Relaxed structures from a DFT study of the Si vacancy at the Si core of the Lomer edge dislocation in SiC (F-43m)

They can include metastable forms and reference structures, such as a clean host or a free molecule. Learned potentials proposed many of the starting structures, and made any amorphous part.

The defect in the dipole's cell (C280Si279, charge -1, net moment 1 μB), relaxed in r2SCAN:
559
Lattice="15.3561 -15.482 -1.5404 15.3562 15.482 1.5401 0 0 12.3218" pbc="T T T"
Si 15.318 -13.824 -0.001
C 13.918 -12.656 0
C 16.971 -12.728 0
Si 15.748 -9.401 -0.001
Si 18.829 -9.447 -0.002
Si 12.737 -9.322 -0.001
Si 9.728 -9.207 -0.001
C 20.432 -8.353 0
C 14.277 -8.268 -0.001
C 17.314 -8.306 -0.001
C 8.188 -8.196 -0.001
C 11.271 -8.21 -0.001
Si 9.715 -5.161 -0.002
Si 6.652 -5.15 -0.003
Si 12.728 -5.073 -0.001
Si 15.728 -4.991 0
Si 18.818 -4.95 0
Si 21.966 -4.879 0
Si 25.125 -4.878 0
C 8.194 -4.176 -0.007
C 5.181 -4.053 -0.005
C 11.191 -4.059 0
C 14.16 -3.909 0.001
C 17.211 -3.861 0
C 20.337 -3.791 0
C 26.751 -3.79 0
C 23.544 -3.692 0
Si 7.027 -1.049 -0.009
Si 9.315 -1.027 0.015
Si 4.189 -0.682 -0.004
Si 12.181 -0.672 0.004
Si 1.136 -0.585 -0.001
Si 15.241 -0.582 0.001
Si 18.349 -0.515 0
Si 28.74 -0.516 0
Si 21.548 -0.364 0
Si 25.541 -0.365 0
C 15.07 -14.909 1.54
Si 14.075 -11.568 1.54
Si 17.125 -11.636 1.54
C 18.759 -10.559 1.54
C 15.665 -10.492 1.54
C 12.679 -10.378 1.54
Si 8.186 -7.181 1.54
Si 11.27 -7.189 1.54
Si 14.285 -7.199 1.54
Si 17.324 -7.196 1.54
Si 20.435 -7.205 1.54
Si 23.545 -7.207 1.54
C 6.642 -6.175 1.538
C 9.737 -6.18 1.54
C 12.777 -6.12 1.54
C 15.787 -6.084 1.54
C 18.866 -6.075 1.54
C 21.988 -6.034 1.54
Si 8.178 -3.172 1.536
Si 5.261 -3.015 1.537
Si 11.117 -3.016 1.542
Si 14.034 -2.821 1.541
Si 17.091 -2.759 1.54
Si 20.254 -2.666 1.54
Si 26.837 -2.666 1.54
Si 23.546 -2.537 1.54
C 9.603 -2.049 1.542
C 3.933 -1.76 1.541
C 12.441 -1.758 1.539
C 15.46 -1.671 1.54
C 18.555 -1.612 1.54
C 28.532 -1.613 1.54
C 21.769 -1.48 1.54
C 25.318 -1.481 1.54
Si 6.226 1.429 1.543
Si 10.136 1.437 1.543
Si 3.051 1.592 1.539
Si 13.322 1.598 1.541
Si 16.414 1.662 1.54
Si 19.437 1.758 1.54
Si 27.651 1.756 1.54
Si 22.255 2.085 1.54
Si 24.833 2.084 1.54
C 8.194 2.414 1.543
C 4.779 2.659 1.544
C 11.594 2.657 1.541
C 14.76 2.756 1.54
C 17.813 2.828 1.54
C 20.7 3.046 1.54
C 26.387 3.045 1.54
C 23.544 3.32 1.54
Si 6.623 5.944 1.54
Si 9.755 5.948 1.541
Si 12.904 6.04 1.539
Si 15.985 6.086 1.539
Si 18.995 6.165 1.539
Si 22.002 6.277 1.54
C 8.189 7.114 1.54
C 11.301 7.132 1.54
C 14.418 7.177 1.539
C 17.456 7.217 1.538
C 20.461 7.275 1.539
Si 19.008 10.419 1.537
Si 12.917 10.536 1.54
Si 16.008 10.496 1.54
C 14.521 11.622 1.54
C 17.57 11.576 1.54
C 6.773 -2.039 1.557
Si 15.318 -13.824 3.081
C 13.918 -12.656 3.08
C 16.97 -12.728 3.08
Si 15.748 -9.401 3.081
Si 18.829 -9.447 3.082
Si 12.738 -9.323 3.081
Si 9.728 -9.208 3.081
C 20.432 -8.353 3.081
C 14.277 -8.267 3.081
C 17.314 -8.307 3.081
C 8.188 -8.197 3.081
C 11.273 -8.212 3.081
Si 6.65 -5.159 3.08
Si 9.721 -5.163 3.08
Si 12.731 -5.074 3.081
Si 15.728 -4.99 3.081
Si 18.819 -4.949 3.081
Si 21.966 -4.879 3.08
Si 25.124 -4.878 3.08
C 8.189 -4.178 3.08
C 5.179 -4.06 3.08
C 11.197 -4.062 3.08
C 14.162 -3.907 3.08
C 17.212 -3.861 3.081
C 20.337 -3.791 3.08
C 26.751 -3.79 3.08
C 23.544 -3.692 3.08
Si 7.034 -1.042 3.08
Si 9.33 -1.039 3.081
Si 4.182 -0.682 3.08
Si 12.19 -0.676 3.081
Si 1.132 -0.585 3.08
Si 15.244 -0.583 3.08
Si 18.351 -0.516 3.08
Si 28.738 -0.517 3.08
Si 21.549 -0.364 3.08
Si 25.54 -0.365 3.08
C 5.897 0.38 3.08
C 10.478 0.377 3.08
C 2.801 0.513 3.08
C 13.573 0.514 3.08
C 16.661 0.575 3.08
C 19.759 0.672 3.08
C 27.329 0.671 3.08
C 22.725 1.067 3.08
C 24.363 1.066 3.08
Si 8.19 3.577 3.08
Si 4.906 3.761 3.08
Si 11.467 3.763 3.08
Si 14.607 3.85 3.08
Si 17.657 3.918 3.08
Si 20.609 4.1 3.08
Si 26.479 4.098 3.08
Si 23.544 4.288 3.08
C 6.598 4.785 3.08
C 9.781 4.789 3.08
C 12.972 4.922 3.08
C 16.067 4.991 3.08
C 19.054 5.107 3.08
C 22.013 5.268 3.08
C 25.075 5.267 3.08
Si 11.3 8.281 3.08
Si 14.41 8.29 3.08
Si 17.448 8.288 3.08
Si 20.461 8.3 3.079
C 9.745 9.448 3.08
C 12.867 9.408 3.08
C 15.945 9.399 3.08
C 18.954 9.364 3.079
Si 14.643 12.724 3.08
Si 17.699 12.66 3.079
C 16.271 13.81 3.081
C 15.072 -14.909 4.621
Si 14.077 -11.569 4.621
Si 17.128 -11.64 4.623
C 18.764 -10.566 4.622
C 15.668 -10.494 4.622
C 12.68 -10.378 4.621
Si 8.186 -7.181 4.622
Si 11.27 -7.189 4.621
Si 14.285 -7.199 4.621
Si 17.325 -7.196 4.621
Si 20.435 -7.206 4.621
Si 23.545 -7.207 4.621
C 6.642 -6.175 4.623
C 9.737 -6.18 4.621
C 12.777 -6.12 4.621
C 15.787 -6.084 4.621
C 18.866 -6.076 4.621
C 21.988 -6.035 4.621
Si 8.178 -3.172 4.625
Si 5.261 -3.015 4.624
Si 11.117 -3.016 4.619
Si 14.034 -2.821 4.62
Si 17.091 -2.759 4.621
Si 20.254 -2.666 4.621
Si 26.837 -2.666 4.621
Si 23.546 -2.537 4.621
C 6.773 -2.039 4.604
C 9.603 -2.049 4.619
C 3.933 -1.76 4.62
C 12.441 -1.758 4.621
C 15.46 -1.671 4.621
C 18.555 -1.612 4.621
C 28.532 -1.612 4.621
C 21.769 -1.48 4.621
C 25.318 -1.481 4.621
Si 6.226 1.429 4.618
Si 10.136 1.437 4.618
Si 3.051 1.592 4.622
Si 13.322 1.598 4.62
Si 16.414 1.662 4.62
Si 19.437 1.758 4.621
Si 27.651 1.756 4.621
Si 22.255 2.085 4.621
Si 24.833 2.084 4.621
C 8.194 2.414 4.618
C 4.779 2.659 4.617
C 11.594 2.657 4.62
C 14.76 2.756 4.621
C 17.813 2.828 4.621
C 20.7 3.046 4.621
C 26.387 3.045 4.621
C 23.544 3.321 4.621
Si 6.623 5.944 4.621
Si 9.755 5.948 4.62
Si 12.904 6.04 4.622
Si 15.985 6.085 4.621
Si 18.995 6.164 4.621
Si 22.002 6.276 4.621
C 8.188 7.114 4.621
C 11.301 7.132 4.621
C 14.418 7.177 4.621
C 17.455 7.216 4.621
C 20.461 7.275 4.621
Si 19.002 10.411 4.621
Si 12.916 10.535 4.621
Si 16.006 10.494 4.621
C 14.52 11.622 4.621
C 17.569 11.574 4.621
Si 9.315 -1.027 6.146
C 5.895 0.38 6.14
Si 15.324 -13.825 6.162
C 13.921 -12.657 6.161
C 16.979 -12.734 6.162
Si 18.831 -9.45 6.162
Si 15.749 -9.402 6.162
Si 12.737 -9.322 6.162
Si 9.728 -9.207 6.162
C 20.434 -8.355 6.161
C 14.278 -8.268 6.161
C 17.316 -8.308 6.162
C 8.188 -8.196 6.162
C 11.271 -8.21 6.162
Si 9.715 -5.161 6.163
Si 6.652 -5.149 6.164
Si 12.728 -5.073 6.161
Si 15.728 -4.991 6.161
Si 18.818 -4.95 6.161
Si 21.966 -4.879 6.161
Si 25.125 -4.878 6.161
C 8.194 -4.176 6.168
C 5.182 -4.053 6.166
C 11.191 -4.059 6.161
C 14.16 -3.909 6.16
C 17.211 -3.861 6.161
C 20.337 -3.79 6.161
C 26.751 -3.79 6.161
C 23.544 -3.692 6.161
Si 7.027 -1.049 6.17
Si 4.189 -0.682 6.165
Si 12.181 -0.672 6.157
Si 1.136 -0.585 6.162
Si 15.241 -0.582 6.16
Si 18.349 -0.515 6.161
Si 28.74 -0.516 6.161
Si 21.548 -0.364 6.161
Si 25.541 -0.365 6.161
C 10.472 0.382 6.159
C 2.804 0.511 6.16
C 13.568 0.514 6.161
C 16.658 0.575 6.161
C 19.757 0.672 6.161
C 27.33 0.67 6.161
C 22.724 1.067 6.161
C 24.363 1.066 6.161
Si 8.188 3.579 6.157
Si 4.914 3.75 6.163
Si 11.462 3.759 6.162
Si 14.604 3.849 6.162
Si 17.656 3.918 6.161
Si 20.608 4.1 6.161
Si 26.479 4.098 6.161
Si 23.544 4.288 6.161
C 6.599 4.784 6.16
C 9.78 4.789 6.16
C 12.968 4.919 6.163
C 16.064 4.99 6.162
C 19.053 5.106 6.161
C 22.013 5.268 6.161
C 25.075 5.267 6.161
Si 11.3 8.28 6.161
Si 14.41 8.29 6.162
Si 17.448 8.288 6.162
Si 20.461 8.3 6.162
C 9.744 9.448 6.161
C 12.867 9.408 6.161
C 15.945 9.399 6.162
C 18.954 9.364 6.162
Si 14.643 12.724 6.161
Si 17.699 12.66 6.162
C 16.271 13.81 6.161
C 15.082 -14.911 7.701
Si 14.078 -11.569 7.701
Si 17.131 -11.641 7.701
C 18.768 -10.569 7.701
C 15.669 -10.495 7.701
C 12.68 -10.379 7.701
Si 8.184 -7.179 7.702
Si 11.267 -7.187 7.702
Si 14.284 -7.199 7.701
Si 17.324 -7.196 7.701
Si 20.435 -7.206 7.701
Si 23.545 -7.207 7.701
C 6.642 -6.173 7.703
C 9.734 -6.177 7.704
C 12.775 -6.12 7.702
C 15.786 -6.084 7.701
C 18.866 -6.076 7.701
C 21.988 -6.035 7.701
Si 8.134 -3.13 7.712
Si 5.302 -2.966 7.71
Si 11.111 -3.024 7.699
Si 14.033 -2.826 7.699
Si 17.09 -2.759 7.701
Si 20.253 -2.666 7.701
Si 26.838 -2.665 7.701
Si 23.546 -2.537 7.701
C 6.789 -2.002 7.657
C 9.588 -2.038 7.693
C 3.934 -1.757 7.7
C 12.433 -1.764 7.696
C 15.454 -1.671 7.701
C 18.552 -1.612 7.701
C 28.534 -1.612 7.701
C 21.768 -1.48 7.701
C 25.319 -1.481 7.701
Si 6.258 1.378 7.701
Si 10.081 1.451 7.684
Si 3.065 1.583 7.707
Si 13.303 1.599 7.697
Si 16.407 1.662 7.7
Si 19.434 1.758 7.701
Si 27.653 1.756 7.701
Si 22.254 2.085 7.701
Si 24.833 2.084 7.701
C 8.203 2.412 7.69
C 4.798 2.64 7.701
C 11.574 2.646 7.704
C 14.749 2.752 7.703
C 17.808 2.827 7.702
C 20.699 3.045 7.701
C 26.388 3.044 7.701
C 23.544 3.32 7.701
Si 6.625 5.941 7.701
Si 9.754 5.947 7.701
Si 12.903 6.039 7.702
Si 15.984 6.086 7.702
Si 18.995 6.164 7.702
Si 22.002 6.276 7.702
C 8.188 7.113 7.701
C 11.3 7.131 7.701
C 14.417 7.177 7.702
C 17.455 7.217 7.703
C 20.461 7.274 7.702
Si 19.008 10.419 7.705
Si 12.917 10.536 7.702
Si 16.008 10.496 7.702
C 14.521 11.622 7.701
C 17.57 11.576 7.702
Si 15.324 -13.825 9.24
C 13.921 -12.657 9.241
C 16.979 -12.734 9.24
Si 18.831 -9.45 9.24
Si 15.749 -9.402 9.241
Si 12.737 -9.323 9.241
Si 9.728 -9.208 9.241
C 20.434 -8.355 9.241
C 14.277 -8.268 9.241
C 17.316 -8.308 9.241
C 8.188 -8.197 9.241
C 11.271 -8.211 9.241
Si 9.706 -5.153 9.241
Si 6.649 -5.143 9.241
Si 12.726 -5.074 9.241
Si 15.727 -4.991 9.241
Si 18.818 -4.95 9.241
Si 21.966 -4.879 9.241
Si 25.125 -4.878 9.241
C 8.183 -4.16 9.241
C 11.189 -4.058 9.241
C 5.19 -4.038 9.241
C 14.157 -3.908 9.241
C 17.21 -3.861 9.241
C 20.336 -3.791 9.241
C 26.752 -3.79 9.241
C 23.544 -3.692 9.241
Si 9.337 -1.135 9.241
Si 4.263 -0.698 9.241
Si 12.18 -0.715 9.241
Si 1.153 -0.585 9.241
Si 15.233 -0.588 9.241
Si 18.346 -0.517 9.241
Si 28.745 -0.516 9.241
Si 21.547 -0.365 9.241
Si 25.542 -0.365 9.241
C 5.865 0.403 9.241
C 10.308 0.391 9.241
C 2.836 0.497 9.241
C 13.527 0.517 9.241
C 16.645 0.576 9.241
C 19.752 0.672 9.241
C 27.333 0.67 9.241
C 22.724 1.067 9.241
C 24.363 1.066 9.241
Si 8.192 3.573 9.241
Si 4.918 3.74 9.241
Si 11.458 3.758 9.242
Si 14.601 3.849 9.242
Si 17.654 3.918 9.241
Si 20.608 4.1 9.241
Si 26.48 4.098 9.241
Si 23.543 4.287 9.241
C 6.602 4.778 9.241
C 9.778 4.788 9.241
C 12.966 4.918 9.241
C 16.063 4.989 9.242
C 19.052 5.105 9.242
C 22.013 5.267 9.241
C 25.075 5.266 9.241
Si 11.3 8.281 9.242
Si 14.411 8.291 9.242
Si 17.451 8.291 9.243
Si 20.462 8.302 9.242
C 9.745 9.448 9.241
C 12.867 9.409 9.242
C 15.947 9.4 9.242
C 18.958 9.368 9.244
Si 14.647 12.726 9.242
Si 17.711 12.665 9.242
C 16.275 13.81 9.241
C 15.072 -14.909 10.782
Si 14.077 -11.569 10.781
Si 17.128 -11.64 10.779
C 18.764 -10.566 10.78
C 15.668 -10.494 10.781
C 12.679 -10.378 10.781
Si 8.184 -7.179 10.78
Si 11.267 -7.187 10.78
Si 14.284 -7.198 10.781
Si 17.324 -7.196 10.781
Si 20.435 -7.206 10.781
Si 23.545 -7.207 10.781
C 6.642 -6.173 10.779
C 9.733 -6.177 10.779
C 12.775 -6.12 10.781
C 15.786 -6.084 10.781
C 18.866 -6.076 10.781
C 21.988 -6.035 10.781
Si 8.134 -3.13 10.77
Si 5.301 -2.966 10.772
Si 11.111 -3.024 10.784
Si 14.033 -2.827 10.784
Si 17.09 -2.76 10.782
Si 20.253 -2.666 10.781
Si 26.838 -2.665 10.781
Si 23.546 -2.537 10.781
C 6.788 -2.002 10.826
C 9.588 -2.038 10.79
C 3.934 -1.758 10.783
C 12.433 -1.765 10.787
C 15.454 -1.671 10.782
C 18.552 -1.612 10.781
C 28.534 -1.612 10.781
C 21.768 -1.48 10.781
C 25.319 -1.481 10.781
Si 6.258 1.378 10.782
Si 10.081 1.451 10.799
Si 3.065 1.583 10.776
Si 13.303 1.599 10.786
Si 16.407 1.662 10.782
Si 19.434 1.758 10.782
Si 27.653 1.756 10.781
Si 22.254 2.085 10.782
Si 24.833 2.084 10.781
C 8.203 2.412 10.792
C 4.798 2.64 10.782
C 11.574 2.646 10.779
C 14.749 2.752 10.78
C 17.808 2.827 10.781
C 20.698 3.045 10.781
C 26.388 3.044 10.781
C 23.544 3.32 10.781
Si 6.625 5.941 10.781
Si 9.754 5.947 10.782
Si 12.903 6.039 10.781
Si 15.985 6.086 10.781
Si 18.995 6.164 10.781
Si 22.002 6.276 10.781
C 8.188 7.113 10.782
C 11.301 7.132 10.782
C 14.418 7.177 10.781
C 17.455 7.217 10.781
C 20.461 7.274 10.781
Si 19.016 10.429 10.782
Si 12.918 10.536 10.782
Si 16.011 10.498 10.781
C 14.522 11.623 10.782
C 17.573 11.578 10.782
C 5.895 0.38 12.343
C 10.472 0.382 12.324
C 2.804 0.511 12.323
C 13.568 0.514 12.322
C 16.658 0.575 12.322
C 19.757 0.671 12.322
C 27.33 0.67 12.322
C 22.724 1.067 12.322
C 24.363 1.066 12.322
Si 8.188 3.579 12.326
Si 4.914 3.75 12.32
Si 11.462 3.759 12.321
Si 14.604 3.849 12.321
Si 17.656 3.917 12.322
Si 20.608 4.1 12.322
Si 26.479 4.098 12.321
Si 23.543 4.287 12.322
C 6.599 4.784 12.323
C 9.78 4.789 12.323
C 12.968 4.919 12.32
C 16.064 4.99 12.321
C 19.053 5.106 12.321
C 22.013 5.267 12.322
C 25.075 5.267 12.321
Si 11.3 8.281 12.322
Si 14.411 8.291 12.321
Si 17.451 8.291 12.32
Si 20.462 8.302 12.32
C 9.745 9.448 12.322
C 12.868 9.409 12.322
C 15.947 9.4 12.321
C 18.958 9.368 12.319
Si 14.647 12.726 12.321
Si 17.711 12.665 12.321
C 16.275 13.81 12.322
